Relaxed structures: Fm-3m Al(100) on I-4 InPS4(100)

13 cells of Al(100) on 2 of InPS4(100), with [01-2] along [001]; the film is strained by +4.2% and −4.7% in the plane and +0.6% along its normal. The learned potential PET-MAD placed the film on the substrate, for up to three pairs of terminations. DFT then relaxed up to 6 Å on each side of the interface, with the rest of the substrate held and the rest of the film rigid, and the same atoms of each slab alone.

The interface (Al78In14P14S56), relaxed in r2SCAN+rVV10:
162
Lattice="0 9.0581 0 -11.2745 0 0 0 0 44.8" pbc="T T F"
S -7.481 7.943 6.734
S -1.844 7.943 6.734
S -9.934 5.667 6.888
S -4.297 5.667 6.888
P -8.688 6.724 7.891
P -3.051 6.724 7.891
In -6.093 8.206 8.736
In -0.456 8.206 8.736
S -7.201 5.721 9.047
S -1.564 5.721 9.047
S -9.459 7.907 9.445
S -3.822 7.907 9.445
S -10.206 3.353 9.548
S -4.569 3.353 9.548
S -7.042 1.204 9.808
S -1.405 1.204 9.808
P -5.648 2.244 10.889
P -0.01 2.244 10.889
In -8.457 4.534 10.891
In -2.82 4.534 10.891
S -9.944 1.145 11.964
S -4.306 1.145 11.964
S -6.728 3.345 12.244
S -1.091 3.345 12.244
S -7.365 7.874 12.366
S -1.728 7.874 12.366
S -9.804 5.713 12.623
S -4.167 5.713 12.623
In -5.637 0 13.714
In 0 0 13.714
P -8.456 6.794 13.714
P -2.819 6.794 13.714
S -7.107 5.713 14.805
S -1.47 5.713 14.805
S -9.547 7.874 15.063
S -3.909 7.874 15.063
S -10.184 3.345 15.184
S -4.546 3.345 15.184
S -6.986 1.184 15.442
S -1.349 1.184 15.442
P -5.637 2.265 16.533
P 0 2.265 16.533
In -8.456 4.529 16.533
In -2.819 4.529 16.533
S -9.926 1.184 17.623
S -4.289 1.184 17.623
S -6.728 3.345 17.881
S -1.091 3.345 17.881
S -7.365 7.874 18.003
S -1.728 7.874 18.003
S -9.804 5.713 18.261
S -4.167 5.713 18.261
In -5.637 0 19.351
In 0 0 19.351
P -8.456 6.794 19.351
P -2.819 6.794 19.351
S -7.107 5.713 20.442
S -1.47 5.713 20.442
S -9.557 7.866 20.711
S -3.914 7.873 20.708
S -10.201 3.391 20.804
S -4.552 3.352 20.777
S -6.989 1.229 21.037
S -1.36 1.242 21.031
P -5.569 2.22 22.143
In -8.42 4.465 22.135
In -2.839 4.512 22.13
P -11.246 2.257 22.152
S -10.031 1.146 23.302
S -4.345 1.087 23.27
S -6.684 3.308 23.511
S -1.098 3.362 23.505
S -1.471 7.709 23.514
S -7.48 8.127 23.588
S -4.167 5.652 23.903
S -9.559 5.457 24.118
P -2.722 6.8 24.763
P -8.355 6.909 24.893
In -0.691 0.71 25.098
In -6.102 0.747 25.211
S -3.71 8.242 25.941
S -1.529 5.578 26.107
S -6.779 6.269 26.184
S -9.893 7.734 26.167
Al -5.856 1.9 27.838
Al -2.325 4.016 27.843
Al -0.649 0.604 27.966
Al -3.22 1.44 28.008
Al -8.444 2.582 27.963
Al -10.988 3.314 27.991
Al -7.615 5.168 28.037
Al -10.135 6.026 28.025
Al -6.676 8.127 28.036
Al -9.185 9.021 28.008
Al -4.903 4.57 28.059
Al -1.402 6.886 28.08
Al -4.094 7.41 28.083
Al -4.931 0.214 29.93
Al -8.406 7.109 29.934
Al -7.496 0.942 30.015
Al -10.146 1.555 30.03
Al -1.457 2.298 30.012
Al -6.655 3.617 30.034
Al -0.6 5.019 29.976
Al -3.181 5.694 29.965
Al -5.817 6.368 29.989
Al -10.975 7.897 29.968
Al -2.335 8.615 29.963
Al -4.061 2.946 30.102
Al -9.303 4.247 30.07
Al -10.148 6.104 32.032
Al -1.472 6.793 32.008
Al -4.07 7.487 32.017
Al -6.665 8.173 32.022
Al -9.269 8.872 32.049
Al -0.592 0.536 32.067
Al -3.2 1.179 32.096
Al -5.8 1.891 32.069
Al -8.406 2.589 32.113
Al -11.004 3.29 32.098
Al -2.321 4.002 32.067
Al -4.949 4.677 32.094
Al -7.539 5.373 32.053
Al -4.933 0.163 34.045
Al -7.535 0.86 34.045
Al -10.137 1.556 34.045
Al -1.464 2.253 34.045
Al -4.066 2.95 34.045
Al -6.668 3.647 34.045
Al -9.27 4.344 34.045
Al -0.597 5.04 34.045
Al -3.199 5.737 34.045
Al -5.801 6.434 34.045
Al -8.402 7.131 34.045
Al -11.004 7.827 34.045
Al -2.332 8.524 34.045
Al -0.6 0.511 36.064
Al -3.201 1.208 36.064
Al -5.803 1.905 36.064
Al -8.405 2.602 36.064
Al -11.007 3.298 36.064
Al -2.334 3.995 36.064
Al -4.936 4.692 36.064
Al -7.538 5.389 36.064
Al -10.14 6.085 36.064
Al -1.467 6.782 36.064
Al -4.069 7.479 36.064
Al -6.67 8.176 36.064
Al -9.272 8.873 36.064
Al -4.936 0.16 38.101
Al -7.538 0.856 38.101
Al -10.14 1.553 38.101
Al -1.467 2.25 38.101
Al -4.069 2.947 38.101
Al -6.671 3.643 38.101
Al -9.272 4.34 38.101
Al -0.6 5.037 38.101
Al -3.202 5.734 38.101
Al -5.803 6.431 38.101
Al -8.405 7.127 38.101
Al -11.007 7.824 38.101
Al -2.334 8.521 38.101

The strained slab of Fm-3m Al(100) alone (Al78), relaxed in r2SCAN+rVV10:
78
Lattice="0 9.0581 0 -11.2745 0 0 0 0 24" pbc="T T F"
Al -0.592 0.517 7.004
Al -3.193 1.214 7.004
Al -5.795 1.911 7.004
Al -8.397 2.608 7.004
Al -10.999 3.304 7.004
Al -2.326 4.001 7.004
Al -4.928 4.698 7.004
Al -7.53 5.395 7.004
Al -10.132 6.092 7.004
Al -1.459 6.788 7.004
Al -4.061 7.485 7.004
Al -6.662 8.182 7.004
Al -9.264 8.879 7.004
Al -4.928 0.169 9.013
Al -7.53 0.866 9.013
Al -10.132 1.562 9.013
Al -1.459 2.259 9.013
Al -4.061 2.956 9.013
Al -6.662 3.653 9.013
Al -9.264 4.35 9.013
Al -0.592 5.046 9.013
Al -3.193 5.743 9.013
Al -5.795 6.44 9.013
Al -8.397 7.137 9.013
Al -10.999 7.834 9.013
Al -2.326 8.53 9.013
Al -0.592 0.517 11.058
Al -3.193 1.214 11.058
Al -5.795 1.911 11.058
Al -8.397 2.607 11.058
Al -10.999 3.304 11.058
Al -2.326 4.001 11.058
Al -4.928 4.698 11.058
Al -7.53 5.394 11.058
Al -10.132 6.091 11.058
Al -1.459 6.788 11.058
Al -4.061 7.485 11.058
Al -6.662 8.182 11.058
Al -9.264 8.878 11.058
Al -4.928 0.169 13.01
Al -7.53 0.866 13.01
Al -10.132 1.562 13.01
Al -1.459 2.259 13.01
Al -4.061 2.956 13.01
Al -6.663 3.653 13.01
Al -9.264 4.349 13.01
Al -0.592 5.046 13.01
Al -3.193 5.743 13.01
Al -5.795 6.44 13.01
Al -8.397 7.136 13.01
Al -10.999 7.833 13.01
Al -2.326 8.53 13.01
Al -0.594 0.517 15.03
Al -3.196 1.214 15.03
Al -5.798 1.911 15.03
Al -8.4 2.607 15.03
Al -11.002 3.304 15.03
Al -2.329 4.001 15.03
Al -4.931 4.698 15.03
Al -7.532 5.394 15.03
Al -10.134 6.091 15.03
Al -1.462 6.788 15.03
Al -4.063 7.485 15.03
Al -6.665 8.182 15.03
Al -9.267 8.878 15.03
Al -4.931 0.165 17.067
Al -7.533 0.862 17.067
Al -10.134 1.559 17.067
Al -1.462 2.256 17.067
Al -4.064 2.953 17.067
Al -6.665 3.649 17.067
Al -9.267 4.346 17.067
Al -0.594 5.043 17.067
Al -3.196 5.74 17.067
Al -5.798 6.436 17.067
Al -8.4 7.133 17.067
Al -11.002 7.83 17.067
Al -2.329 8.527 17.067
